Relaxed structures: Fm-3m SrF2(111) on P4/ncc Sr3SiO5(101)

6 cells of SrF2(111) on 1 of Sr3SiO5(101), with [1-21] along [010]; the film is strained by +4.6% and −2.4% in the plane and −0.6% along its normal. The learned potential PET-MAD placed the film on the substrate, for up to three pairs of terminations. DFT then relaxed up to 6 Å on each side of the interface, with the rest of the substrate held and the rest of the film rigid, and the same atoms of each slab alone.

The strained slab of Fm-3m SrF2(111) alone (72 F and 36 Sr atoms), relaxed in r2SCAN+rVV10:
108
Lattice="6.9025 0 0 0 12.8065 0 0 0 32" pbc="T T F"
F 1.372 1.735 6.939
F 4.821 3.868 6.94
F 1.374 6.008 6.938
F 4.825 8.139 6.944
F 1.372 10.272 6.937
F 4.821 12.408 6.941
Sr 3.679 1.733 7.74
Sr 0.227 3.867 7.74
Sr 3.679 6.001 7.741
Sr 0.231 8.138 7.735
Sr 3.679 10.271 7.741
Sr 0.228 12.405 7.74
F 6.008 1.733 8.566
F 2.554 3.868 8.567
F 6.008 5.998 8.566
F 2.555 8.137 8.567
F 6.006 10.272 8.566
F 2.553 12.403 8.567
F 3.628 1.733 10.2
F 0.177 3.867 10.202
F 3.629 6.002 10.201
F 0.176 8.136 10.199
F 3.629 10.271 10.202
F 0.177 12.406 10.202
Sr 5.953 1.732 11.031
Sr 2.502 3.867 11.032
Sr 5.954 6.002 11.03
Sr 2.502 8.136 11.031
Sr 5.954 10.27 11.031
Sr 2.501 12.404 11.032
F 1.379 1.732 11.855
F 4.83 3.866 11.855
F 1.379 6.001 11.855
F 4.83 8.135 11.855
F 1.379 10.27 11.855
F 4.83 12.404 11.855
F 5.927 1.734 13.522
F 2.475 3.868 13.522
F 5.927 6.003 13.522
F 2.475 8.137 13.522
F 5.927 10.272 13.522
F 2.475 12.406 13.522
Sr 1.352 1.734 14.344
Sr 4.804 3.868 14.344
Sr 1.352 6.003 14.344
Sr 4.804 8.137 14.344
Sr 1.352 10.272 14.344
Sr 4.804 12.406 14.344
F 3.679 1.732 15.167
F 0.228 3.866 15.167
F 3.679 6.001 15.167
F 0.228 8.135 15.167
F 3.679 10.27 15.167
F 0.228 12.404 15.167
F 1.325 1.734 16.834
F 4.776 3.868 16.834
F 1.325 6.003 16.834
F 4.776 8.137 16.834
F 1.325 10.272 16.834
F 4.776 12.406 16.834
Sr 3.653 1.734 17.657
Sr 0.202 3.868 17.657
Sr 3.653 6.003 17.657
Sr 0.202 8.137 17.657
Sr 3.653 10.272 17.657
Sr 0.202 12.406 17.657
F 5.98 1.732 18.479
F 2.529 3.866 18.479
F 5.98 6.001 18.479
F 2.529 8.135 18.479
F 5.98 10.27 18.479
F 2.529 12.404 18.479
F 3.626 1.734 20.146
F 0.175 3.868 20.146
F 3.626 6.003 20.146
F 0.175 8.137 20.146
F 3.626 10.272 20.146
F 0.175 12.406 20.146
Sr 5.951 1.734 20.971
Sr 2.5 3.869 20.971
Sr 5.951 6.003 20.971
Sr 2.5 8.137 20.971
Sr 5.951 10.272 20.971
Sr 2.5 12.406 20.971
F 1.378 1.732 21.8
F 4.829 3.867 21.8
F 1.378 6.001 21.8
F 4.829 8.136 21.8
F 1.378 10.27 21.8
F 4.829 12.405 21.8
F 5.903 1.733 23.437
F 2.452 3.867 23.437
F 5.903 6.001 23.437
F 2.452 8.136 23.437
F 5.903 10.27 23.437
F 2.452 12.405 23.437
Sr 1.326 1.731 24.262
Sr 4.777 3.865 24.262
Sr 1.326 5.999 24.262
Sr 4.777 8.134 24.262
Sr 1.326 10.268 24.262
Sr 4.777 12.403 24.262
F 3.635 1.732 25.063
F 0.184 3.867 25.063
F 3.635 6.001 25.063
F 0.184 8.136 25.063
F 3.635 10.27 25.063
F 0.184 12.404 25.063

The interface (72 F, 70 O, 14 Si and 78 Sr atoms), relaxed in r2SCAN+rVV10:
234
Lattice="6.9025 0 0 0 12.8065 0 0 0 53.76" pbc="T T F"
O 3.534 3.871 7.176
O 4.79 8.494 7.417
O 1.488 1.2 7.548
Sr 1.462 4.569 7.702
O 2.409 6.963 8.007
Sr 4.686 11.008 8.049
O 5.939 0.323 8.168
Sr 3.76 1.854 8.246
Si 3.482 8.158 8.339
Si 0.165 1.524 8.411
O 6.424 3.02 8.393
O 2.616 9.567 8.546
Sr 4.738 5.146 8.583
Sr 0.108 8.036 8.607
Sr 1.379 11.719 8.816
O 6.867 5.875 9.649
O 3.454 12.253 9.653
O 4.155 7.676 9.772
O 2.54 3.96 9.901
O 0.629 1.247 9.982
O 5.985 10.261 9.968
Sr 2.205 6.45 10.834
Sr 5.593 0.062 10.887
O 4.439 2.294 10.966
O 0.827 8.516 10.972
Sr 0.039 3.459 11.101
Si 3.406 3.544 11.219
Sr 3.406 9.89 11.2
Si 0.044 9.915 11.264
O 1.066 11.172 11.349
O 4.243 4.891 11.621
Sr 5.581 6.952 11.626
Sr 2.171 0.564 11.679
O 2.375 3.058 12.391
O 3.451 7.875 12.546
O 6.178 9.651 12.687
O 4.176 12.027 12.709
O 0 0.997 12.85
O 1.076 5.813 13.005
Sr 4.731 1.924 13.776
O 6.178 3.948 13.781
Sr 1.28 8.327 13.776
Sr 3.451 5.429 14.111
O 2.375 10.541 14.077
Si 0 5.366 14.151
O 5.826 6.595 14.226
Sr 0 11.706 14.192
Si 3.451 11.769 14.151
O 2.726 0.381 14.521
Sr 1.28 2.405 14.527
Sr 4.731 8.808 14.527
O 4.527 11.322 15.298
O 3.451 3.332 15.453
O 0.725 5.108 15.594
O 2.726 7.484 15.616
O 0 9.26 15.757
O 5.826 1.27 15.912
Sr 5.623 3.784 16.683
Sr 2.172 10.187 16.683
O 0.725 12.211 16.688
Sr 3.451 0.886 17.018
O 4.527 5.997 16.984
Si 0 0.823 17.058
O 1.076 2.051 17.133
Sr 0 7.163 17.099
Si 3.451 7.226 17.058
Sr 2.172 4.265 17.434
O 4.176 8.644 17.429
Sr 5.623 10.668 17.434
O 2.375 6.779 18.205
O 3.451 11.595 18.36
O 6.178 0.565 18.501
O 4.176 2.941 18.523
O 0 4.717 18.664
O 1.076 9.534 18.819
Sr 4.731 5.644 19.59
O 6.178 7.668 19.595
Sr 1.28 12.048 19.59
O 2.375 1.454 19.891
Sr 3.451 9.15 19.925
Sr 0 2.62 20.006
Si 3.451 2.683 19.965
Si 0 9.086 19.965
O 5.826 10.315 20.04
O 2.726 4.101 20.336
Sr 1.28 6.125 20.341
Sr 4.731 12.528 20.341
O 4.527 2.236 21.112
O 3.451 7.052 21.267
O 0.725 8.828 21.408
O 2.726 11.204 21.43
O 0.005 0.201 21.487
O 5.899 4.999 21.646
Sr 2.183 1.109 22.426
O 0.793 3.152 22.497
Sr 5.634 7.481 22.456
Si 0.006 4.539 22.844
O 4.528 9.7 22.775
Sr 6.876 10.969 22.842
Sr 3.479 4.583 22.925
Si 3.492 10.954 22.863
O 1.056 5.782 23.025
O 4.255 12.368 23.132
Sr 5.681 1.609 23.232
Sr 2.167 7.986 23.238
O 2.514 10.578 24.142
O 3.474 2.314 24.213
O 6.057 4.232 24.194
O 4.179 6.826 24.282
O 0.89 0.426 24.386
O 6.87 8.438 24.506
Sr 4.812 9.178 25.328
O 6.089 11.333 25.299
Sr 1.346 2.871 25.431
Sr 3.488 0.149 25.526
O 2.672 5.054 25.542
Si 3.506 6.442 25.734
Si 6.889 12.726 25.667
Sr 0.241 6.114 25.842
O 5.818 1.123 25.915
O 2.548 7.753 26.056
Sr 1.116 9.829 26.08
Sr 4.784 3.49 26.204
O 1.067 12.372 26.846
O 4.669 6.244 26.857
O 0.077 4.008 26.956
F 2.963 1.957 27.14
F 5.771 9.171 27.632
F 4.763 12.278 28.378
F 1.311 6.187 28.481
F 1.574 10.076 28.504
F 4.71 3.738 28.732
Sr 3.625 5.852 29.11
Sr 0.242 12.229 29.119
Sr 0.163 4.058 29.198
Sr 3.832 1.605 29.317
Sr 3.817 10.28 29.31
Sr 0.338 8.152 29.353
F 6.242 1.615 29.958
F 2.438 3.665 30.042
F 5.896 6.201 30.05
F 2.838 8.102 30.026
F 2.548 12.386 30.044
F 6.089 10.217 30.16
F 3.732 1.666 31.749
F 3.643 5.906 31.692
F 3.694 10.261 31.729
F 0.234 12.35 31.723
F 0.188 3.877 31.777
F 0.29 8.109 31.764
Sr 6.054 1.702 32.52
Sr 2.545 3.821 32.522
Sr 5.983 5.959 32.545
Sr 2.598 8.066 32.545
Sr 6.027 10.257 32.596
Sr 2.546 12.37 32.554
F 1.44 1.694 33.365
F 4.892 3.828 33.365
F 1.44 5.963 33.365
F 4.892 8.097 33.365
F 1.44 10.232 33.365
F 4.892 12.366 33.365
F 5.989 1.696 35.032
F 2.538 3.83 35.032
F 5.989 5.965 35.032
F 2.538 8.099 35.032
F 5.989 10.234 35.032
F 2.538 12.368 35.032
Sr 1.415 1.696 35.855
Sr 4.866 3.83 35.855
Sr 1.415 5.965 35.855
Sr 4.866 8.099 35.855
Sr 1.415 10.234 35.855
Sr 4.866 12.368 35.855
F 3.741 1.694 36.677
F 0.29 3.828 36.677
F 3.741 5.963 36.677
F 0.29 8.097 36.677
F 3.741 10.232 36.677
F 0.29 12.366 36.677
F 1.387 1.696 38.344
F 4.838 3.83 38.344
F 1.387 5.965 38.344
F 4.838 8.099 38.344
F 1.387 10.234 38.344
F 4.838 12.368 38.344
Sr 3.715 1.696 39.167
Sr 0.264 3.83 39.167
Sr 3.715 5.965 39.167
Sr 0.264 8.099 39.167
Sr 3.715 10.234 39.167
Sr 0.264 12.368 39.167
F 6.042 1.694 39.989
F 2.591 3.828 39.989
F 6.042 5.963 39.989
F 2.591 8.097 39.989
F 6.042 10.232 39.989
F 2.591 12.366 39.989
F 3.688 1.696 41.656
F 0.237 3.83 41.656
F 3.688 5.965 41.656
F 0.237 8.099 41.656
F 3.688 10.234 41.656
F 0.237 12.368 41.656
Sr 6.013 1.696 42.481
Sr 2.562 3.83 42.481
Sr 6.013 5.965 42.481
Sr 2.562 8.099 42.481
Sr 6.013 10.234 42.481
Sr 2.562 12.368 42.481
F 1.44 1.694 43.31
F 4.891 3.829 43.31
F 1.44 5.963 43.31
F 4.891 8.098 43.31
F 1.44 10.232 43.31
F 4.891 12.367 43.31
F 5.965 1.694 44.947
F 2.514 3.829 44.947
F 5.965 5.963 44.947
F 2.514 8.098 44.947
F 5.965 10.232 44.947
F 2.514 12.367 44.947
Sr 1.388 1.692 45.772
Sr 4.839 3.827 45.772
Sr 1.388 5.961 45.772
Sr 4.839 8.096 45.772
Sr 1.388 10.23 45.772
Sr 4.839 12.365 45.772
F 3.697 1.694 46.573
F 0.246 3.829 46.573
F 3.697 5.963 46.573
F 0.246 8.097 46.573
F 3.697 10.232 46.573
F 0.246 12.366 46.573
